Relaxed crystal structures

Cu2GeSe3 (I-4m2), relaxed in r2SCAN:
{"group": "I-4m2", "cell": {"a": 4.017, "c": 16.378}, "sites": [["Ge", "2a", 0, 0, 0], ["Cu", "4e", 0, 0, 0.3269], ["Se", "4f", 0, 0.5, 0.0911], ["Se", "2d", 0, 0.5, 0.75]]}

Cu2GeSe3 (P3), relaxed in r2SCAN:
{"group": "P3", "cell": {"a": 6.838, "c": 6.48}, "sites": [["Cu", "1a", 0, 0, 0], ["Ge", "1b", "1/3", "2/3", -0.0002], ["Ge", "1c", "2/3", "1/3", -0.007], ["Se", "1a", 0, 0, 0.3648], ["Se", "1b", "1/3", "2/3", 0.3742], ["Se", "1c", "2/3", "1/3", 0.3594], ["Cu", "3d", 0.3305, 0.0018, 0.4629], ["Se", "3d", 0.331, 0.0118, 0.8402]]}

Cu2GeSe3 (P3), relaxed in PBE:
{"group": "P3", "cell": {"a": 6.927, "c": 6.554}, "sites": [["Cu", "1a", 0, 0, 0], ["Ge", "1b", "1/3", "2/3", -0.0025], ["Ge", "1c", "2/3", "1/3", -0.0109], ["Se", "1a", 0, 0, 0.3642], ["Se", "1b", "1/3", "2/3", 0.3797], ["Se", "1c", "2/3", "1/3", 0.3599], ["Cu", "3d", 0.3305, 0.0022, 0.4597], ["Se", "3d", 0.329, 0.0156, 0.8384]]}

Cu2GeSe3 (C2), relaxed in r2SCAN:
{"group": "C2", "cell": {"a": 12.358, "b": 5.63, "c": 11.847, "beta": 107.61}, "sites": [["Ge", "2a", 0, 0, 0], ["Ge", "4c", 0.1736, 0.511, 0.2348], ["Cu", "4c", 0.3352, 0.0218, 0.4451], ["Cu", "4c", 0.4994, 0.5138, 0.6567], ["Cu", "4c", 0.6653, 0.0052, 0.8856], ["Se", "4c", 0.1728, 0.2689, 0.0569], ["Se", "4c", 0.3365, 0.7653, 0.2816], ["Se", "2b", 0, 0.7583, 0.5], ["Se", "4c", 1.0011, 0.7561, 0.8189], ["Se", "4c", 0.8333, 0.2613, 0.6052]]}

Cu2GeSe3 (Cm), relaxed in r2SCAN:
{"group": "Cm", "cell": {"a": 6.924, "b": 11.826, "c": 6.787, "beta": 109.76}, "sites": [["Cu", "2a", 0, 0, 0], ["Cu", "2a", 0.4798, 0, 0.4687], ["Cu", "4b", 0.4898, 0.1649, 0.0033], ["Ge", "4b", 0.4815, 0.3342, 0.4654], ["Se", "2a", 0.3583, 0, 0.1], ["Se", "2a", 0.8535, 0, 0.6185], ["Se", "4b", 0.3534, 0.3345, 0.0914], ["Se", "4b", 0.3708, 0.1648, 0.621]]}

Cu2GeSe3 (P31m), relaxed in r2SCAN:
{"group": "P31m", "cell": {"a": 6.831, "c": 6.476}, "sites": [["Cu", "1a", 0, 0, 0], ["Ge", "2b", "1/3", "2/3", -0.0027], ["Se", "1a", 0, 0, 0.3653], ["Se", "2b", "1/3", "2/3", 0.3662], ["Cu", "3c", 0.3297, 0, 0.4636], ["Se", "3c", 0.3264, 0, 0.8403]]}

Cu2GeSe3 (C2), relaxed in r2SCAN:
{"group": "C2", "cell": {"a": 12.508, "b": 5.577, "c": 7.873, "beta": 108.23}, "sites": [["Ge", "4c", 0.1681, 0.255, 0.0915], ["Cu", "4c", 0.001, 0.7442, 0.2538], ["Cu", "4c", 0.837, 0.2209, 0.4223], ["Se", "2a", 0, 0.9889, 0], ["Se", "4c", 0.3375, 0.989, 0.1791], ["Se", "4c", 0.1647, 0.4947, 0.3396], ["Se", "2b", 0, -0.0195, 0.5]]}

Cu2GeSe3 (Pmm2), relaxed in r2SCAN:
{"group": "Pmm2", "cell": {"a": 4.046, "b": 11.85, "c": 5.471}, "sites": [["Cu", "1a", 0, 0, 0], ["Ge", "2h", 0.5, 0.1755, 0.5025], ["Cu", "2g", 0, 0.3404, 0.0229], ["Cu", "1d", 0.5, 0.5, 0.5398], ["Se", "1c", 0.5, 0, 0.2415], ["Se", "2g", 0, 0.1714, 0.7704], ["Se", "2h", 0.5, 0.3411, 0.2541], ["Se", "1b", 0, 0.5, 0.7677]]}

Cu2GeSe3 (Pm), relaxed in PBE:
{"group": "Pm", "cell": {"a": 6.798, "b": 4.106, "c": 9.741, "beta": 90.14}, "sites": [["Ge", "1a", 0, 0, 0.99], ["Ge", "1b", 0.1734, 0.5, 0.344], ["Cu", "1a", 0.358, 0, 0.679], ["Cu", "1b", 0.5384, 0.5, 0.9855], ["Cu", "1a", 0.7012, 0, 0.3333], ["Cu", "1b", 0.8473, 0.5, 0.6813], ["Se", "1b", 0.1966, 0.5, 0.0717], ["Se", "1a", 0.3637, 0, 0.4265], ["Se", "1b", 0.5103, 0.5, 0.7416], ["Se", "1a", 0.6704, 0, 0.0846], ["Se", "1b", 0.8369, 0.5, 0.4293], ["Se", "1a", 0.0126, 0, 0.7416]]}

Cu2GeSe3 (R3), relaxed in r2SCAN:
{"group": "R3", "cell": {"a": 6.826, "c": 19.452}, "sites": [["Cu", "3a", 0, 0, 0], ["Ge", "3a", 0, 0, 0.3352], ["Ge", "3a", 0, 0, 0.6756], ["Se", "3a", 0, 0, 0.1215], ["Se", "3a", 0, 0, 0.458], ["Se", "3a", 0, 0, 0.8005], ["Cu", "9b", 0.3228, -0.0037, 0.1589], ["Se", "9b", 0.3342, 0.0033, 0.2848]]}

Cu2GeSe3 (C2), relaxed in PBE:
{"group": "C2", "cell": {"a": 16.8, "b": 5.686, "c": 8.997, "beta": 108.18}, "sites": [["Ge", "2a", 0, 0, 0], ["Ge", "4c", 0.0611, 0.5131, 0.3402], ["Cu", "4c", 0.1146, 0.0084, 0.6706], ["Cu", "4c", 0.1708, 0.4916, -0.0009], ["Cu", "4c", 0.2254, -0.0222, 0.3326], ["Se", "2b", 0, 0.241, 0.5], ["Se", "4c", 0.0621, 0.7418, 0.8305], ["Se", "4c", 0.1202, 0.2492, 0.1727], ["Se", "4c", 0.1716, 0.7563, 0.5102], ["Se", "4c", 0.2237, 0.2424, 0.8374]]}

Cu2GeSe3 (Cm), relaxed in r2SCAN:
{"group": "Cm", "cell": {"a": 6.711, "b": 11.939, "c": 10.004, "beta": 101.95}, "sites": [["Cu", "2a", 0, 0, 0], ["Ge", "4b", 0.003, 0.3274, 0.014], ["Se", "2a", 0.0969, 0, 0.2393], ["Se", "4b", 0.1045, 0.3327, 0.259], ["Cu", "2a", 0.4504, 0, 0.322], ["Cu", "4b", 0.4672, 0.3384, 0.3245], ["Se", "2a", 0.5406, 0, 0.5718], ["Se", "4b", 0.5279, 0.3326, 0.5725], ["Ge", "2a", 0.2199, 0, 0.638], ["Cu", "4b", 0.2191, 0.3318, 0.6583], ["Se", "2a", 0.3036, 0, 0.9021], ["Se", "4b", 0.3028, 0.3396, 0.9035]]}

Cu2GeSe3 (P1), relaxed in r2SCAN:
{"group": "P1", "cell": {"a": 6.731, "b": 6.785, "c": 10.026, "alpha": 81.04, "beta": 78.76, "gamma": 60.69}, "sites": [["Cu", "1a", 0, 0, 0], ["Cu", "1a", 0.0712, 0.3895, 0.6605], ["Cu", "1a", 0.3288, 0.3237, 0.0106], ["Cu", "1a", 0.402, 0.7116, 0.6643], ["Cu", "1a", 0.7257, 0.0208, 0.6735], ["Cu", "1a", 0.8846, 0.6761, 0.343], ["Ge", "1a", 0.2165, 0.9917, 0.3798], ["Ge", "1a", 0.5506, 0.329, 0.3413], ["Ge", "1a", 0.6735, 0.651, 0.9784], ["Se", "1a", 0.0313, 0.3339, 0.9074], ["Se", "1a", 0.0638, 0.0595, 0.6169], ["Se", "1a", 0.229, 0.3502, 0.2522], ["Se", "1a", 0.3412, 0.6678, 0.9151], ["Se", "1a", 0.4365, 0.3741, 0.5851], ["Se", "1a", 0.6109, 0.6454, 0.2287], ["Se", "1a", 0.6787, 0.0046, 0.9221], ["Se", "1a", 0.7555, 0.7101, 0.5784], ["Se", "1a", 0.911, 0.0106, 0.2505]]}

Cu2GeSe3 (P1), relaxed in PBEsol:
{"group": "P1", "cell": {"a": 6.677, "b": 6.73, "c": 9.936, "alpha": 80.72, "beta": 79.33, "gamma": 60.19}, "sites": [["Cu", "1a", 0, 0, 0], ["Cu", "1a", 0.0623, 0.3956, 0.6584], ["Cu", "1a", 0.3281, 0.323, 0.0118], ["Cu", "1a", 0.3924, 0.7179, 0.662], ["Cu", "1a", 0.7138, 0.0262, 0.6746], ["Cu", "1a", 0.8831, 0.6724, 0.3401], ["Ge", "1a", 0.2244, 0.9804, 0.3849], ["Ge", "1a", 0.5527, 0.3251, 0.3417], ["Ge", "1a", 0.6726, 0.6501, 0.9762], ["Se", "1a", 0.0358, 0.3299, 0.9041], ["Se", "1a", 0.0484, 0.0685, 0.6191], ["Se", "1a", 0.2263, 0.3449, 0.2516], ["Se", "1a", 0.3352, 0.6678, 0.9115], ["Se", "1a", 0.424, 0.3829, 0.5868], ["Se", "1a", 0.6034, 0.6519, 0.2275], ["Se", "1a", 0.6771, 0.0089, 0.9206], ["Se", "1a", 0.7431, 0.7202, 0.5745], ["Se", "1a", 0.9188, 0.0026, 0.2476]]}
